Relaxed structures: BiSr on amorphous HfO2

The learned potential PET-MAD made the oxide and the electrode by melting and quenching. DFT then relaxed the atoms toward forces of 0.1 eV/Å.

A periodic stack of oxide and electrode (Bi13Hf42O84Sr13), relaxed in r2SCAN:
152
Lattice="10.5 0 0 0 10.5 0 0 0 24.629" pbc="T T T"
Hf 0.861 3.97 0.053
O 4.6 9.405 0.056
O 5.469 3.838 0.151
O 7.578 5.656 0.304
O 9.386 7.552 0.329
Hf 1.07 0.266 0.39
O 7.189 9.095 0.37
O 9.432 0.047 0.648
Hf 4.457 5.611 0.632
O 3.062 7.197 0.673
Hf 0.937 7.118 0.811
Hf 7.813 3.746 1.019
Hf 3.758 2.673 1.1
O 5.399 1.282 1.174
Hf 7.535 7.387 1.285
O 1.847 3.082 1.705
O 0.625 5.328 1.701
O 2.289 9.607 1.743
O 9.635 3.122 1.841
O 5.512 7.11 1.899
Hf 4.054 8.735 1.941
O 4.13 4.497 2.234
O 0.707 0.737 2.398
Hf 9.186 0.944 2.594
O 7.473 2.355 2.558
O 0.37 7.871 2.588
O 7.153 4.939 2.738
O 3.924 2.058 3.005
O 7.474 10.392 3.022
Hf 5.838 1.247 3.222
O 8.066 7.527 3.176
Hf 0.605 3.691 3.286
O 4.781 9.972 3.267
Hf 1.236 9.528 3.561
O 3.159 8.062 3.689
O 9.765 9.885 3.948
Hf 6.202 6.349 4.048
Hf 3.645 3.78 4.136
O 9.672 4.926 4.211
O 1.98 5.095 4.169
Hf 9.87 6.922 4.176
Hf 7.885 3.713 4.309
O 9.498 2.244 4.366
O 5.853 2.961 4.447
O 1.821 2.657 4.587
O 4.462 5.65 4.7
Hf 7.836 9.317 4.759
O 6.083 8.181 4.959
O 2.418 10.392 5.023
O 0.961 7.73 5.08
O 6.116 0.404 5.232
Hf 2.734 6.802 5.154
Hf 4.36 9.531 5.338
O 7.205 5.366 5.373
O 8.778 7.667 5.609
O 3.945 2.89 5.944
O 7.664 2.803 6.132
Hf 2.368 1.593 6.233
O 8.545 10.254 6.319
O 3.721 7.997 6.354
Hf 9.197 1.512 6.459
Hf 5.729 2.021 6.456
O 4.189 0.465 6.864
O 0.564 1.734 7.078
Sr 7.675 6.615 7.475
Bi 3.438 3.582 8.525
Bi 7.603 1.605 9.024
Sr 4.507 0.136 9.421
Sr 0.189 3.187 9.393
Bi 2.731 7.093 9.669
Bi 5.776 7.464 10.182
Sr 6.032 4.17 10.55
Bi 9.072 6.035 10.692
Bi 1.6 9.691 10.773
Sr 8.7 9.514 11.041
Bi 2.966 3.308 11.478
Sr 1.413 6.131 12.479
Bi 6 1.419 12.922
Sr 5.695 8.488 13.436
Sr 1.073 1.693 13.533
Sr 8.192 4.096 13.866
Bi 1.988 9.093 13.887
Bi 8.545 0.29 14.296
Bi 3.983 0.51 15.074
Bi 0.748 4.618 15.41
Bi 6.37 6.148 15.883
Sr 3.986 3.797 16.051
Sr 9.434 7.458 16.276
Sr 3.721 8.065 16.875
Sr 9.775 2.337 17.375
O 1.408 7.629 17.515
O 1.072 0.73 17.782
O 9.328 9.306 17.91
O 4.193 2.261 18.018
O 3.466 5.556 18.003
Hf 1.399 5.662 18.277
Hf 0.815 9.338 18.513
O 9.896 6.162 18.558
O 1.289 3.331 18.71
O 7.89 1.641 18.832
Hf 2.502 1.586 18.892
Hf 5.282 5.796 18.862
O 6.291 3.955 18.958
O 2.822 9.842 19.035
O 4.901 7.825 19.107
Hf 5.84 1.917 19.248
Hf 8.371 10.181 19.404
O 6.157 10.353 19.379
O 7.205 6.075 20.089
O 0.701 7.936 20.066
Hf 4.521 9.501 20.15
Hf 9.303 7.039 20.233
O 10.28 10.219 20.2
O 1.717 5.233 20.341
O 4.157 1.19 20.383
Hf 7.862 4.029 20.386
O 7.967 8.522 20.373
Hf 0.508 3.556 20.658
O 1.681 1.823 20.789
O 4.561 5.675 20.797
O 6.601 2.515 21.067
O 9.436 5.307 21.336
O 9.279 2.657 21.498
Hf 6.125 6.767 21.767
Hf 0.909 9.047 21.766
O 5.075 8.555 21.876
Hf 2.857 5.287 22.041
O 2.852 9.93 22.013
O 2.315 7.255 22.149
Hf 3.116 1.59 22.245
O 4.015 3.454 22.187
O 9.878 7.825 22.294
O 7.037 4.813 22.357
O 1.412 3.81 22.514
Hf 5.883 3.183 22.828
O 7.737 0.12 22.894
O 5.067 1.229 22.946
O 10.34 10.443 22.898
O 7.57 7.415 22.985
Hf 9.16 1.729 23.206
Hf 9.024 5.894 23.318
O 4.669 6.441 23.32
Hf 3.526 8.317 23.32
Hf 8.837 9.11 23.623
O 0.513 5.895 23.851
O 9.242 3.96 24.038
O 1.441 8.87 24.048
O 0.342 2.024 24.241
O 7.366 2.223 24.196
Hf 6.146 0.252 24.286
O 2.773 1.381 24.322
O 2.922 4.561 24.439

A periodic stack of oxide and electrode (Bi13Hf42O84Sr13), relaxed in r2SCAN:
152
Lattice="10.5 0 0 0 10.5 0 0 0 24.5114" pbc="T T T"
Hf 8.512 4.4 0.192
Hf 3.522 9.2 0.175
Hf 8.633 9.373 0.282
Hf 6.266 1.715 0.383
Hf 5.827 6.656 0.446
O 2.279 0.411 0.668
O 10.173 8.095 0.753
O 4.822 0.093 1.012
O 1.878 5.527 1.19
O 7.152 8.241 1.151
O 7.416 0.32 1.362
O 7.947 2.796 1.443
O 4.368 5.413 1.391
O 2.169 8.11 1.455
O 9.84 5.215 1.577
O 7.191 5.488 1.616
O 2.826 3.174 1.664
O 4.646 8.013 1.73
O 9.911 10.349 1.778
O 0.205 2.353 1.879
O 5.204 2.413 1.971
Hf 3.313 1.131 2.303
Hf 0.893 4.112 2.547
Hf 6.088 9.532 2.512
Hf 8.893 1.38 2.568
Hf 0.533 8.772 2.632
Hf 3.24 6.796 2.753
Hf 4.483 4.015 2.956
Hf 8.523 5.918 3.044
O 1.876 10.312 3.115
O 9.251 7.764 3.267
O 4.543 10.461 3.535
O 1.222 6.928 3.58
O 2.688 4.814 3.667
O 5.107 5.856 3.677
O 7.511 0.268 3.753
O 9.502 4.348 3.863
O 2.665 2.073 4.067
O 6.058 8.459 4.218
O 9.735 1.442 4.554
O 3.395 7.764 4.58
O 0.107 9.403 4.655
O 4.868 3.37 4.794
Hf 1.321 0.614 4.889
O 7.846 6.492 4.977
Hf 5.805 6.663 5.344
Hf 9.248 8.07 5.363
Hf 4.47 9.512 5.364
Hf 10.054 3.316 5.521
Hf 1.781 6.609 5.535
Hf 2.782 3.598 5.617
Hf 7.718 0.623 5.661
O 0.951 4.771 5.722
O 7.786 2.648 5.882
O 2.732 10.312 6.041
O 5.818 0.397 6.118
O 3.333 5.584 6.238
O 1.206 2.251 6.254
O 8.22 9.323 6.436
Hf 5.896 3.205 6.534
O 0.156 7.321 6.544
O 6.067 5.12 6.702
O 5.171 8.041 6.692
O 3.931 2.926 7.124
Sr 2.477 1.311 8.32
Sr 4.357 5.832 8.421
Sr 6.398 9.228 8.501
Sr 10.356 7.439 9.169
Bi 6.715 1.944 9.3
Bi 9.601 0.416 9.534
Bi 1.823 4.402 10.004
Bi 2.879 8.507 9.977
Sr 9.059 3.869 10.682
Bi 6.797 6.725 10.938
Bi 4.486 0.285 11.153
Sr 4.998 3.719 11.844
Sr 1.277 1.538 12.063
Sr 7.808 9.887 12.442
Sr 2.155 6.461 12.658
Bi 9.254 6.636 12.739
Bi 6.952 2.295 14.129
Bi 9.959 3.776 14.071
Bi 2.836 3.393 14.542
Bi 0.509 9.872 14.648
Sr 4.137 0.046 14.676
Bi 5.527 7.586 15.724
Bi 2.901 5.996 16.119
Sr 9.323 6.703 16.11
Sr 5.681 4.111 16.468
Sr 9.133 1.687 16.784
Hf 0.953 9.612 17.469
O 0.244 7.743 17.807
O 2.869 9.501 18.01
O 1.384 1.26 18.087
O 4.998 0.257 18.351
O 4.147 2.988 18.449
O 7.581 0.881 18.525
O 6.908 3.537 18.533
Hf 4.673 8.714 18.514
O 8.621 5.736 18.606
O 9.934 10.31 18.551
Hf 3.221 1.116 18.823
O 9.816 2.864 18.798
O 6.726 8.628 18.766
O 4.974 6.508 19.049
Hf 3.673 4.902 19.236
Hf 6.058 1.864 19.355
O 1.853 5.546 19.438
Hf 0.193 6.7 19.53
Hf 6.983 6.749 19.477
Hf 8.264 9.798 19.566
Hf 8.487 3.95 19.801
Hf 0.249 1.542 19.984
O 8.83 7.747 20.22
O 2.065 0.385 20.384
O 4.328 1.543 20.596
O 4.093 8.875 20.618
O 1.028 8.035 20.685
O 6.833 0.067 20.878
O 4.498 4.389 20.936
O 9.924 5.341 20.944
O 9.387 0.319 20.969
O 6.987 2.706 20.989
O 1.617 2.855 20.993
O 7.265 5.301 20.973
O 9.51 2.796 21.379
O 6.56 7.673 21.364
Hf 2.235 9.244 21.606
Hf 8.457 6.799 22.132
Hf 5.609 9.322 22.053
Hf 8.069 1.31 22.175
Hf 3.036 1.695 22.158
Hf 0.484 4.104 22.29
Hf 5.912 4.268 22.306
O 1.343 0.47 22.709
O 3.812 10.275 22.797
O 8.527 8.517 23.036
O 1.932 5.346 23.126
O 6.596 0.347 23.34
O 4.529 2.775 23.396
O 9.872 5.901 23.432
O 2.12 8.205 23.399
O 7.228 3.038 23.536
O 4.79 5.406 23.546
O 7.276 5.732 23.546
O 1.942 2.828 23.575
O 5.112 8.208 23.72
O 9.278 0.689 23.82
O 10.041 3.306 23.903
Hf 0.613 1.414 24.385
Hf 3.227 4.328 24.365
Hf 0.988 6.802 24.395
